Relaxed structures: amorphous H45B27N23C5 at 1.897 g/cm³

A learned potential made each cell by melting and quenching, and DFT then relaxed it at 0 K.

A cell of the glass, at a fixed density (B40C7H66N34), relaxed in r2SCAN+rVV10:
147
Lattice="9.7512 0 0 0 9.7512 0 0 0 9.7512" pbc="T T T"
H 5.733 0.485 0.129
N 8.569 0.445 0.171
H 4.746 2.269 0.209
B 6.025 7.199 0.215
H 6.537 2.535 0.339
H 0.307 3.392 0.258
H 2.424 3.684 0.308
B 2.973 1.146 0.542
N 0.174 2.416 0.46
N 2.269 7.937 0.49
N 4.707 8.006 0.488
N 7.187 8.166 0.533
B 3.467 7.2 0.684
B 8.495 7.371 0.661
N 4.089 1.91 0.881
B 4.818 5.06 0.973
N 3.513 5.882 1.131
N 6.007 5.997 1.11
B 1.086 7.489 1.146
N 9.643 8.236 1.091
B 9.391 9.62 1.196
H 2.234 0.917 1.396
H 4.809 8.551 1.361
H 7.026 8.597 1.45
B 0.747 1.936 1.653
B 2.347 5.426 1.779
B 7.122 5.557 1.761
N 1.137 6.189 1.761
N 8.376 6.36 1.834
B 4.164 2.694 2.064
N 4.782 3.958 2.067
B 9.642 5.603 2.095
N 0.341 0.677 2.179
H 1.494 2.626 2.267
H 2.365 4.413 2.41
H 7.77 9.703 2.491
N 7.127 4.411 2.598
H 8.256 6.998 2.631
H 3.311 9.691 2.573
N 9.532 4.364 2.704
H 5.39 9.137 2.655
H 0.636 3.896 2.94
B 5.864 3.938 2.941
B 8.295 3.809 3.122
H 3.43 7.554 3.314
N 3.673 2.121 3.394
B 5.558 8.217 3.419
B 0.605 0.296 3.52
H 2.75 2.564 3.494
H 4.558 6.217 3.535
H 0.719 7.714 3.519
B 3.261 0.526 3.611
B 7.716 9.447 3.664
C 4.368 7.261 3.795
N 6.886 8.168 3.911
H 7.098 0.613 4.136
N 8.151 2.831 4.131
N 1.857 0.42 4.244
H 0.589 2.466 4.186
N 5.678 3.443 4.331
N 9.192 9.412 4.286
H 4.091 0.071 4.37
B 4.525 2.547 4.548
B 0.114 8.03 4.5
B 7.374 7.035 4.556
H 6.743 6.046 4.712
H 1.15 6.184 4.739
B 9.317 2.424 4.788
H 5.381 4.3 4.821
H 0.805 4.522 4.75
H 9.124 6.019 4.813
N 8.813 6.981 4.906
H 4.218 7.296 4.876
B 7.066 3.174 5.109
H 9.115 0.072 5.221
H 1.992 3.066 5.166
H 2.343 5.113 5.304
C 1.275 5.301 5.343
H 2.017 7.641 5.259
H 6.857 1.185 5.438
B 1.946 9.55 5.513
N 1.271 8.232 5.646
H 7.311 4.195 5.682
N 4.314 2.137 5.84
H 5 8.643 6.004
N 6.846 1.999 6.077
N 9.332 2.12 6.17
C 2.027 2.926 6.249
H 5.306 5.94 6.168
B 2.996 1.766 6.282
B 8.577 7.286 6.435
H 6.705 8.861 6.36
H 4.23 4.553 6.518
H 3.589 6.21 6.525
H 8.607 8.478 6.544
H 2.609 3.769 6.593
N 2.62 0.4 6.711
B 5.507 1.987 6.73
C 4.454 5.594 6.748
H 7.511 6.871 6.733
B 0.561 2.955 6.757
C 5.742 8.641 6.809
H 5.332 0.792 6.923
B 0.669 5.345 6.857
B 8.128 1.711 6.983
H 8.162 0.517 7.132
H 6.833 4.937 7.112
B 1.155 7.706 7.118
N 0.016 6.681 7.218
H 5.786 7.641 7.219
H 2.205 7.175 7.353
N 0.114 4.074 7.618
H 1.816 5.426 7.559
H 4.699 5.686 7.806
B 1.561 0.533 7.898
H 5.881 3.709 7.885
B 5.294 9.737 7.857
H 0.828 1.447 7.972
N 5.545 2.749 8.026
B 3.581 9.621 7.962
C 7.293 4.942 8.094
H 3.27 8.397 8.108
N 0.999 8.868 8.142
H 9.472 6.63 8.199
H 7.612 5.957 8.25
H 7.849 8.763 8.271
N 8.054 2.393 8.409
H 4.614 2.869 8.423
B 8.459 3.952 8.426
B 1.277 4.675 8.469
H 2.415 2.756 8.583
H 0.069 8.924 8.57
H 3.415 4.219 8.756
H 5.985 6.929 8.808
H 6.543 4.833 8.879
N 2.669 0.492 9.05
N 6.245 0.501 8.998
B 6.631 2.078 8.976
C 2.454 3.766 8.975
B 2.148 8.839 9.144
H 0.871 5.465 9.26
B 7.512 9.317 9.274
H 8.68 6.719 9.426
B 8.871 1.744 9.505
H 4.582 8.684 9.49
H 8.699 4.262 9.581
H 4.847 4.561 9.622

A cell of the glass, at a fixed density (B39C8H66N33), relaxed in r2SCAN+rVV10:
146
Lattice="9.7118 0 0 0 9.7118 0 0 0 9.7118" pbc="T T T"
B 2.138 0.383 0.244
N 3.202 4.126 0.243
N 6.008 7.268 0.169
B 5.006 8.354 0.229
C 0.076 2.992 0.253
N 5.03 2.267 0.369
B 5.463 5.958 0.379
H 4.186 6.157 0.38
H 1.265 6.577 0.529
H 1.006 2.587 0.625
B 9.504 9.016 0.556
H 7.541 1.121 0.656
N 7.604 4.313 0.779
H 2.541 7.508 0.802
B 8.614 5.512 0.877
N 2.223 6.539 0.89
B 7.233 7.83 0.863
B 8.913 3.697 1.334
B 5.78 2.05 1.537
N 2.372 0.581 1.626
H 9.475 4.906 1.643
N 8.023 6.693 1.632
B 2.908 3.779 1.696
N 4.526 8.67 1.717
H 6.111 0.955 1.819
B 6.533 4.24 1.776
H 6.91 8.546 1.807
H 1.804 3.454 1.858
N 5.744 5.49 1.918
N 9.688 8.613 1.9
H 3.61 2.744 2.111
H 4.265 7.747 2.061
H 5.422 8.805 2.2
H 1.155 5.326 2.301
H 8.786 3.308 2.446
B 2.119 5.984 2.362
B 3.419 9.59 2.447
N 6.087 3.113 2.502
B 6.899 6.268 2.496
B 8.993 7.521 2.487
B 1.343 1.055 2.567
N 3.277 4.905 2.614
B 9.682 0.249 2.731
H 5.092 1.026 2.809
B 4.563 5.575 2.861
H 7.446 0.084 2.993
H 8.03 1.72 2.991
H 2.874 8.871 3.204
C 8.273 0.716 3.326
N 4.186 0.926 3.268
B 3.416 2.222 3.318
H 0.873 4.036 3.379
H 2.893 4.636 3.539
H 9.522 5.598 3.495
N 2.17 6.863 3.544
H 8.185 8.242 3.456
H 0.881 0.002 3.604
N 1.973 2.022 3.668
N 9.473 6.606 3.65
B 5.589 3.439 3.803
N 6.968 6.49 3.824
N 4.562 6.474 3.923
B 0.997 7.154 4.244
B 8.195 7.199 4.199
B 1.171 3.295 4.267
B 3.344 7.143 4.274
H 5.843 8.835 4.344
H 8.234 0.733 4.41
N 4.356 2.884 4.359
H 8.673 2.962 4.43
H 6.095 4.34 4.372
H 1.999 1.423 4.499
B 4.532 1.292 4.745
B 5.803 6.733 4.716
H 5.643 1.006 5.041
H 1.995 3.884 4.973
C 9.565 2.847 5.05
H 3.938 3.446 5.098
N 5.824 8.256 5.186
H 9.579 1.802 5.385
N 3.346 8.069 5.373
H 3.665 1.049 5.526
N 0.924 7.843 5.456
N 8.148 7.522 5.643
H 6.945 2.444 5.676
H 5.866 6.067 5.748
H 7.473 9.709 5.84
H 9.402 3.447 5.934
B 4.54 8.55 5.905
H 2.872 5.539 6.046
H 7.692 6.673 5.988
B 2.085 8.393 6.012
B 7.123 8.574 6.008
H 8.798 5.224 6.227
H 0.813 5.337 6.221
B 9.53 7.41 6.392
H 6.298 3.861 6.486
H 2.424 2.324 6.556
C 6.517 2.796 6.619
C 9.633 5.784 6.671
H 5.57 2.274 6.777
H 4.42 5.86 6.786
C 3.453 5.386 6.957
H 3.606 4.312 7.058
H 0.837 1.942 7.237
H 1.409 3.611 7.237
N 2.06 9.133 7.247
N 4.542 9.225 7.16
H 7.756 0.554 7.3
C 1.712 2.574 7.34
H 6.414 7.34 7.52
N 6.814 8.282 7.485
H 8.615 3.132 7.595
N 9.448 8.311 7.588
H 9.606 5.502 7.725
B 7.581 2.588 7.757
B 3.277 9.592 7.806
H 2.695 7.07 8.035
B 5.688 9.113 7.952
H 1.683 5.683 8.103
C 2.737 5.987 8.15
B 0.831 9.044 8.052
N 7.872 1.093 8.167
H 4.273 3.132 8.221
H 5.351 5.062 8.222
H 8.884 1.042 8.307
H 2.176 2.365 8.291
H 7.652 4.879 8.252
B 8.212 7.979 8.33
H 8.096 6.797 8.485
H 6.995 2.973 8.875
N 3.312 0.6 9.056
H 0.248 3.619 9.089
B 7.061 4.248 9.054
N 5.583 4.707 9.15
N 5.741 0.015 9.273
B 4.531 3.503 9.326
H 4.026 8.087 9.317
H 2.461 3.678 9.41
N 0.865 9.577 9.421
B 7.319 0.361 9.465
B 4.641 1.017 9.472
H 9.23 2.125 9.64
B 3.074 5.64 9.634
H 9.248 5.765 9.615
N 8.118 8.734 9.665

A cell of the glass, at a fixed density (B40C7H66N34), relaxed in r2SCAN+rVV10:
147
Lattice="9.7512 0 0 0 9.7512 0 0 0 9.7512" pbc="T T T"
N 3.06 1.415 0.109
N 4.642 6.511 0.1
N 6.07 2.107 0.18
H 9.245 3.54 0.197
B 8.62 5.56 0.181
B 6.224 6.478 0.2
B 2.021 2.395 0.304
N 9.549 4.456 0.49
N 7.114 5.205 0.533
B 6.346 9.064 0.549
B 3.968 7.663 0.646
N 6.77 7.74 0.626
B 3.297 0.144 0.69
N 9.123 6.892 0.74
H 1.966 6.117 0.833
H 7.902 3.236 1.234
H 1.756 8.455 1.337
H 0.341 0.698 1.422
B 6.712 2.47 1.392
N 1.791 3.285 1.368
B 0.902 4.44 1.364
B 8.015 7.695 1.426
B 7.281 0.155 1.703
B 7.236 4.222 1.656
N 1.474 5.83 1.686
H 6.124 3.617 1.846
H 3.813 5.314 2.007
N 4.09 7.982 2.049
N 1.017 8.329 2.011
N 8.371 9.021 2
B 0.043 9.414 1.998
H 4.34 3.004 2.059
H 2.489 3.245 2.096
B 0.429 6.961 2.098
B 3.89 9.368 2.169
N 7.103 1.447 2.304
H 2.161 5.776 2.436
H 7.486 6.891 2.388
H 5.458 5.37 2.505
H 4.608 7.389 2.681
C 4.474 5.023 2.814
H 0.29 4.288 2.909
C 4.403 3.525 3.02
N 7.785 4.708 2.988
H 4.862 1.152 3.105
H 9.54 2.046 3.131
H 2.327 1.548 3.205
H 0.306 0.452 3.313
B 8.099 6.277 3.344
N 4.275 0.362 3.397
N 9.506 6.687 3.391
H 5.269 3.148 3.561
H 3.542 3.252 3.623
B 9.048 4.083 3.612
B 7.512 1.796 3.699
H 7.067 4.474 3.676
H 4.201 5.577 3.714
N 8.927 2.556 3.771
H 2.07 8.487 3.827
B 2.873 0.807 3.965
H 2.143 5.28 3.972
H 6.056 8.792 4.02
H 1.371 3.155 4.076
H 6.718 2.529 4.236
H 8.489 8.936 4.204
H 6.139 6.36 4.327
B 4.965 9.146 4.311
H 7.636 0.816 4.391
N 2.019 9.319 4.413
B 0.553 0.031 4.466
C 7.178 6.534 4.596
B 0.046 7.455 4.638
H 9.249 4.586 4.679
N 9.266 8.787 4.844
B 2.345 4.626 4.939
N 1.8 3.358 4.971
H 7.23 7.516 5.045
B 9.155 2.173 5.161
H 5.056 4.735 5.278
N 0.502 1.254 5.433
H 7.425 5.813 5.389
H 1.316 6.142 5.427
N 4.195 8.688 5.368
N 3.036 1.207 5.454
H 5.525 3.06 5.601
H 3.904 1.647 5.746
N 0.891 7.018 5.688
B 2.878 9.38 5.71
B 1.816 2.127 5.841
H 2.976 5.128 5.803
H 5.258 6.732 5.865
H 6.962 0.032 6.031
H 7.613 3.477 5.983
C 5.207 3.993 6.049
H 5.846 1.351 6.091
B 4.691 7.687 6.246
H 0.297 0.788 6.325
C 8.345 2.764 6.35
H 4.289 3.85 6.607
C 6.536 0.783 6.71
H 0.697 4.253 6.655
H 5.977 4.336 6.726
H 8.556 8.169 6.83
H 9.079 3.285 6.965
H 2.527 6.728 7.049
B 1.575 7.467 7.004
N 2.259 8.91 7.108
B 7.773 1.583 7.198
H 2.014 4.96 7.34
H 6.963 8.466 7.293
N 1.026 4.785 7.447
N 7.763 7.867 7.392
H 5.982 0.269 7.494
B 1.913 2.039 7.544
N 4.494 7.839 7.628
B 1.679 0.368 7.818
H 3.232 2.341 7.778
B 7.533 6.589 7.849
H 4.079 0.566 7.94
H 4.058 5.666 7.903
H 5.095 2.328 7.969
H 8.286 4.689 7.987
B 0.273 5.846 7.952
B 3.382 8.593 8.128
N 8.604 5.631 8.226
N 6.273 6.075 8.308
B 4.875 6.615 8.306
N 0.759 7.126 8.331
B 0.386 1.194 8.392
B 3.149 1.2 8.373
H 7.005 3.84 8.376
C 8.586 1.118 8.458
H 0.724 3.406 8.656
H 8.25 0.135 8.798
N 1.151 2.486 8.811
H 1.157 0.212 8.992
B 5.282 2.819 9.022
B 6.361 4.662 8.995
H 8.251 1.834 9.224
B 4.012 5.198 9.235
N 4.982 4.165 9.337
H 2.834 5.061 9.334
B 0.063 7.723 9.403
H 9.693 8.874 9.532
H 5.531 9.359 9.48
N 3.259 8.657 9.608
H 6.198 1.135 9.705

A cell of the glass, at a fixed density (B40C7H66N34), relaxed in r2SCAN+rVV10:
147
Lattice="9.7512 0 0 0 9.7512 0 0 0 9.7512" pbc="T T T"
H 8.597 4.344 0.031
H 4.706 6.208 0.105
B 5.909 6.695 0.14
H 2.546 7.497 0.145
H 5.384 0.329 0.458
B 0.092 3.637 0.522
H 7.446 9.074 0.468
B 7.902 5.244 0.566
H 0.123 0.595 0.801
H 6.744 2.601 0.806
N 8.823 6.458 0.784
H 3.823 8.453 0.841
N 8.292 8.706 0.89
B 1.5 0.501 1.117
H 9.227 2.8 1.104
H 5.435 3.659 1.097
N 0.79 4.657 1.322
H 3.953 1.775 1.376
B 0.262 5.936 1.44
B 8.908 0.184 1.534
H 8.166 1.118 1.504
C 6.296 7.216 1.543
H 1.588 9.124 1.511
C 6.304 3.198 1.601
H 2.888 3.635 1.61
H 2.737 5.625 1.645
B 7.895 7.406 1.683
H 5.813 8.176 1.773
H 1.531 1.375 1.948
B 2.1 4.448 1.983
B 7.319 4.392 1.981
H 4.444 0.32 2.202
H 1.04 7.74 2.246
C 4.365 1.402 2.313
H 8.514 3.868 2.348
H 5.998 6.515 2.321
H 3.952 7.288 2.385
H 4.474 4.908 2.531
N 0.935 6.753 2.505
B 5.724 2.153 2.658
B 2.272 6.123 2.817
H 6.742 1.366 2.918
H 0.614 9.588 3.017
N 9.349 9.684 2.982
H 3.588 1.55 3.069
N 8.316 7.267 3.122
N 3.417 7.033 3.215
H 2.169 8.948 3.247
H 6.681 9.201 3.292
H 9.215 0.817 3.465
N 2.121 4.797 3.527
N 4.59 4.905 3.545
N 7.015 4.895 3.485
B 8.256 4.134 3.63
H 7.551 6.737 3.572
B 9.601 6.672 3.718
H 0.772 3.102 3.811
B 5.866 4.198 3.785
B 3.048 8.396 3.836
H 4.024 9.036 3.786
B 8.652 8.576 3.89
B 6.991 1.933 4.224
N 5.719 2.786 4.181
N 9.421 5.115 4.185
B 4.398 6.333 4.185
N 8.174 2.775 4.296
B 0.932 4.197 4.294
B 3.354 4.493 4.315
C 7.192 9.095 4.257
H 9.069 2.316 4.386
H 5.4 6.923 4.408
H 4.773 0.456 4.495
N 0.014 7.828 4.727
H 6.666 8.276 4.744
N 6.906 0.571 5.047
B 4.613 2.537 5.115
N 3.459 3.278 5.098
H 9.034 5.229 5.128
B 1.078 8.672 5.113
N 0.891 0.324 5.3
N 2.531 8.205 5.32
H 1.764 0.834 5.41
N 3.513 5.865 5.406
B 5.412 0.33 5.499
N 1.222 3.956 5.846
B 2.489 6.847 5.882
H 5.829 4.388 5.972
B 9.564 0.875 6.115
H 0.552 3.231 6.132
B 7.923 0.551 6.237
N 4.999 1.674 6.269
N 4.946 8.81 6.254
B 2.658 3.437 6.35
H 0.915 4.778 6.356
H 7.513 7.687 6.421
B 3.485 8.848 6.379
H 7.971 9.173 6.654
B 6.204 2.326 6.843
C 6.351 3.854 6.764
H 7.39 4.163 6.763
B 3.939 5.616 6.846
H 9.221 6.195 6.779
B 5.49 7.618 6.824
H 4.239 1.513 6.935
H 2.594 2.39 6.932
N 6.817 7.127 6.91
N 1.673 6.535 7.001
H 1.392 1.734 7.119
N 0.382 1.641 7.164
H 1.836 9.674 7.194
N 7.219 1.456 7.345
H 1.98 5.615 7.311
N 3.376 4.382 7.374
N 2.802 9.467 7.43
N 8.688 5.662 7.455
N 4.516 6.699 7.545
H 5.883 4.232 7.664
B 7.49 6.298 7.915
H 9.254 5.08 8.062
H 0.093 8.837 8.094
B 9.566 2.328 8.259
B 1.027 6.946 8.252
B 7.951 2.145 8.51
H 7.321 9.304 8.521
H 4.782 0.247 8.565
B 6.873 0.647 8.59
B 3.715 3.897 8.64
H 1.53 3.552 8.689
N 0.287 8.041 8.696
H 7.92 7.552 8.795
H 7.311 3.066 8.909
B 4.482 7.168 8.941
B 2.84 9.38 8.899
H 3.351 2.83 9.013
N 0.617 3.24 8.986
H 6.315 4.852 8.999
H 1.999 1.512 9.109
H 1.183 6.081 9.068
H 5.686 7.747 9.15
C 5.459 0.788 9.225
N 6.841 5.7 9.203
H 5.091 1.81 9.324
H 7.79 1.239 9.422
H 4.408 4.521 9.376
N 2.176 0.645 9.595
B 8.875 7.715 9.574
C 3.423 8.105 9.632

A cell of the glass, at a fixed density (B39C8H66N33), relaxed in r2SCAN+rVV10:
146
Lattice="9.7118 0 0 0 9.7118 0 0 0 9.7118" pbc="T T T"
H 7.735 5.312 0.015
H 3.066 9.462 0.05
H 5.581 6.387 0.204
H 8.104 0.21 0.294
H 2.817 2.572 0.306
H 1.291 5.121 0.399
H 7.772 7.22 0.439
B 9.509 1.613 0.489
B 7.609 3.336 0.488
B 5.188 9.192 0.543
C 3.72 8.74 0.559
C 1.075 7.393 0.8
C 0.303 5.028 0.857
B 5.79 5.383 0.868
H 2.042 6.928 0.909
N 4.551 4.538 1.011
H 1.137 8.433 1.126
H 0.342 4.066 1.355
C 8.232 7.254 1.432
B 0.002 6.496 1.561
H 8.542 8.281 1.609
N 7.239 2.905 1.752
H 2.063 4.457 1.821
H 6.985 9.433 1.805
C 5.92 9.658 1.832
H 5.777 1.028 1.931
N 9.568 1.758 1.982
H 3.513 6.464 2.02
B 3.263 8.52 2.008
H 1.918 0.442 2.127
H 0.743 2.26 2.066
H 6.519 3.442 2.218
B 4.065 4.119 2.245
N 6.268 5.789 2.283
N 2.616 3.852 2.433
H 9.09 4.483 2.504
B 7.258 6.775 2.457
B 8.369 2.539 2.636
N 3.428 7.259 2.64
C 2.76 0.1 2.736
H 3.527 0.875 2.651
H 5.446 9.156 2.674
H 7.369 0.884 3.023
H 1.48 6.11 3.009
H 9.441 9.308 2.981
C 0.486 6.515 3.089
B 9.435 0.768 3.243
N 8.908 3.836 3.272
H 6.602 7.834 3.265
B 1.885 3.342 3.47
N 4.841 4.231 3.495
B 5.646 5.431 3.499
H 0.607 7.517 3.521
N 8.035 1.381 3.61
H 7.932 6.468 3.66
H 2.378 2.174 3.754
H 9.663 5.907 3.823
H 2.448 9.707 3.776
H 8.127 4.254 3.922
H 6.091 0.105 4.094
H 0.519 1.053 4.11
B 0.37 3.611 4.127
B 3.312 7.101 4.061
B 7.076 7.198 4.224
H 4.514 8.696 4.218
B 5.201 3.182 4.378
H 8.349 8.839 4.392
H 1.963 5.506 4.451
N 4.352 2.035 4.677
B 2.991 2.334 4.848
N 2.677 6.089 4.841
N 5.953 6.299 4.779
N 4.029 8.068 4.838
B 7.325 1.59 4.947
N 6.216 0.454 5.046
N 7.845 8.229 5.046
B 6.636 3.137 5.209
N 7.442 4.403 5.184
B 4.867 0.94 5.417
H 9.41 6.111 5.413
N 0.096 3.554 5.497
H 8.602 7.871 5.64
B 6.535 5.346 5.767
B 4.932 7.365 5.775
H 8.188 1.285 5.874
N 2.274 2.433 6.01
B 6.88 9.074 6.018
B 8.606 4.274 6.086
H 4.191 0.387 6.196
H 1.717 0.255 6.272
B 0.879 2.714 6.329
H 5.948 3.127 6.303
N 9.085 5.731 6.305
B 2.683 6.374 6.259
H 2.314 7.688 6.337
H 8.277 6.287 6.602
N 5.856 8.183 6.604
H 4.274 4.207 6.721
H 2.85 2.31 6.843
H 1.777 4.591 6.84
N 4.085 6.483 6.76
B 7.675 0.448 7.019
B 4.74 5.21 7.233
N 6.232 5.362 7.164
N 1.783 5.548 7.179
N 1.751 0.025 7.264
B 6.786 2.752 7.264
N 8.061 3.69 7.414
B 0.344 6.127 7.42
N 0.396 7.605 7.373
B 1.723 8.181 7.414
N 0.373 2.227 7.532
H 2.665 0.349 7.594
H 4.045 7.082 7.594
N 8.92 0.052 7.75
N 6.757 1.413 7.671
B 5.294 8.574 7.809
B 8.984 8.277 7.906
B 0.584 0.817 8.018
H 7.937 7.678 7.952
H 4.135 8.481 7.991
H 4.511 0.974 8.053
H 5.983 3.379 8.084
B 6.884 4.431 8.081
H 2.22 5.506 8.11
B 8.98 2.858 8.185
H 2.433 7.837 8.304
H 9.585 5.656 8.397
H 3.615 2.627 8.493
H 4.456 4.99 8.494
B 5.63 1.021 8.563
H 1.975 3.294 8.673
N 5.932 9.173 8.991
C 2.954 3.212 9.139
H 6.939 9.104 9.103
B 9.042 9.602 9.305
H 0.917 7.404 9.446
H 9.152 8.369 9.391
N 0.628 0.686 9.521
N 8.691 2.632 9.544
B 3.646 4.578 9.534
H 3 5.613 9.507
H 5.506 1.7 9.568
N 6.989 4.609 9.624
H 9.414 4.821 9.704
H 3.667 7.816 9.696

A cell of the glass, at a fixed density (B39C7H65N34), relaxed in r2SCAN+rVV10:
145
Lattice="9.7148 0 0 0 9.7148 0 0 0 9.7148" pbc="T T T"
H 8.35 6.889 0.046
H 6.776 5.952 0.176
H 3.511 6.428 0.159
H 2.972 3.094 0.292
B 9.303 2.149 0.367
H 6.295 4.292 0.38
N 9.479 0.747 0.45
H 3.119 9.216 0.593
H 2.206 1.17 0.683
B 4.156 7.428 0.702
H 8.675 4.979 0.778
B 2.594 5.804 0.941
B 5.031 1.698 1.02
H 4.75 2.892 0.953
N 1.529 6.86 1.079
H 7.994 8.556 1.05
H 7.151 2.168 1.19
N 3.31 8.526 1.323
N 6.454 1.495 1.477
N 9.243 2.902 1.543
B 9.394 4.343 1.484
H 0.809 4.736 1.557
B 1.876 8.145 1.604
H 8.642 6.456 1.732
N 5.037 6.799 1.665
B 9.455 0.088 1.778
H 2.511 3.109 1.885
N 8.121 9.042 1.943
B 6.795 0.194 2.047
H 3.103 1.381 2.028
N 3.376 5.142 2.088
N 5.673 9.029 2.052
N 4.073 1.119 2.175
H 0.351 6.931 2.2
N 1.046 9.135 2.185
B 5.917 7.679 2.316
B 3.275 3.823 2.446
B 4.68 5.68 2.384
B 4.233 9.301 2.362
N 9.108 6.768 2.585
H 1.61 0.085 2.709
H 9.251 0.996 2.681
H 8.905 4.549 2.7
B 9.422 2.343 2.882
H 1.787 2.582 3.028
B 8.223 7.941 3.084
N 6.919 7.184 3.167
H 7.405 2.405 3.281
N 5.618 5.118 3.311
H 1.496 5.478 3.263
B 4.528 1.769 3.421
B 9.174 5.517 3.434
H 7.14 0.443 3.498
H 3.867 8.986 3.469
N 1.001 2.363 3.61
N 4.049 3.233 3.623
B 6.79 5.885 3.601
N 8.241 2.588 3.852
H 3.194 7.271 4.008
B 5.348 3.966 4.065
N 0.854 5.413 4.061
H 8.629 8.424 4.079
N 5.259 1.241 4.418
H 3.424 3.219 4.441
H 1.036 4.482 4.439
N 7.947 5.259 4.362
B 6.422 0.278 4.528
H 0.779 7.599 4.518
B 1.13 1.36 4.624
H 6.32 8.833 4.681
B 8.374 1.475 4.858
B 7.678 3.778 4.894
C 2.895 6.787 4.943
N 9.594 0.797 5.045
H 3.278 1.325 4.991
N 6.196 3.468 5.04
H 3.462 5.859 5.019
B 1.312 6.633 4.974
N 2.37 0.952 5.227
H 8.042 5.836 5.2
H 5.315 7.127 5.309
B 5.928 2.064 5.522
N 7.212 1.147 5.605
H 0.465 3.663 5.715
H 3.288 7.441 5.731
H 8.249 3.635 5.918
H 6.056 5.631 5.94
H 8.745 8.536 5.97
B 9.556 9.411 6.018
H 3.093 4.182 6.09
C 5.914 6.693 6.098
H 6.86 7.231 6.135
H 5.248 9.171 6.13
B 2.414 0.128 6.383
H 9.446 6.76 6.362
N 0.717 6.504 6.489
H 4.754 4.464 6.573
N 1.183 9.038 6.592
C 0.7 3.792 6.761
H 1.6 3.207 6.935
C 3.737 4.403 6.946
B 4.978 0.153 7.043
N 5.5 1.668 6.978
H 5.399 6.817 7.044
H 8.994 0.183 7.244
B 7.037 1.142 7.161
H 0.799 1.473 7.184
B 1.326 7.714 7.191
H 9.621 3.266 7.294
H 3.445 5.409 7.277
N 3.466 0.084 7.379
B 0.804 5.224 7.351
B 0.477 0.389 7.552
H 6.824 3.927 7.571
H 7.536 5.541 7.579
H 7.759 1.957 7.68
H 7.112 8.291 7.727
B 6.677 9.382 7.86
B 4.71 2.108 8.121
B 3.649 3.314 8.069
H 8.767 7.243 8.148
C 7.289 4.68 8.205
N 1.91 7.588 8.428
H 4.132 7.868 8.382
B 3.311 0.806 8.632
H 8.222 4.266 8.582
H 4.879 3.331 8.677
N 0.98 5.417 8.732
H 2.17 8.506 8.751
H 1.802 2.799 8.92
H 5.61 7.396 8.896
B 5.386 9.449 8.883
H 9.368 2.707 9.028
H 5.381 5.333 9.01
B 0.744 0.514 9.142
N 4.822 7.998 9.137
N 2.55 3.461 9.155
C 9.107 7.409 9.172
H 6.632 9.538 9.213
N 4.67 1.018 9.309
C 6.393 5.088 9.35
H 8.989 8.481 9.306
B 0.892 6.842 9.355
N 2.121 0.825 9.451
B 1.998 4.803 9.467
